Relaxed surfaces of Y3BiC (Pm-3m)

Miller indices refer to the conventional cell with roughly a = 4.9 Å. A slab's termination, or an adsorbate's site, needn't be the most stable one. Unless it was free, the lattice is the bulk crystal's, which may come from another functional.

A (100) slab with BiY beyond the crystal's formula (Bi3C2Y7), relaxed in r2SCAN:
12
Lattice="4.9161 0 0 0 4.9161 0 0 0 25.1322" pbc="T T F"
Bi 0 0 7.797
Y 2.458 2.458 7.768
C 2.458 2.458 10.048
Y 2.458 0 10.169
Y 0 2.458 10.169
Bi 0 0 12.566
Y 2.458 2.458 12.566
Y 2.458 0 14.963
Y 0 2.458 14.963
C 2.458 2.458 15.084
Bi 0 0 17.335
Y 2.458 2.458 17.364

A (100) slab with Bi2 beyond the crystal's formula (Bi6C4Y12), relaxed in r2SCAN:
22
Lattice="4.9161 0 0 0 9.8322 0 0 0 25.1322" pbc="T T F"
Y 2.458 2.458 7.745
Bi 0 0.191 7.853
Bi 0 4.726 7.853
Y 0 7.374 9.725
Y 2.458 4.978 9.969
Y 2.458 9.77 9.969
C 2.458 2.458 10.096
Y 0 2.458 10.182
C 2.458 7.374 10.209
Y 2.458 7.374 12.523
Bi 0 0 12.566
Y 2.458 2.458 12.609
Bi 0 4.916 12.566
C 2.458 2.458 14.923
Y 0 7.374 14.95
C 2.458 7.374 15.036
Y 2.458 0.062 15.163
Y 2.458 4.854 15.163
Y 0 2.458 15.407
Bi 0 5.107 17.279
Bi 0 9.642 17.279
Y 2.458 7.374 17.387
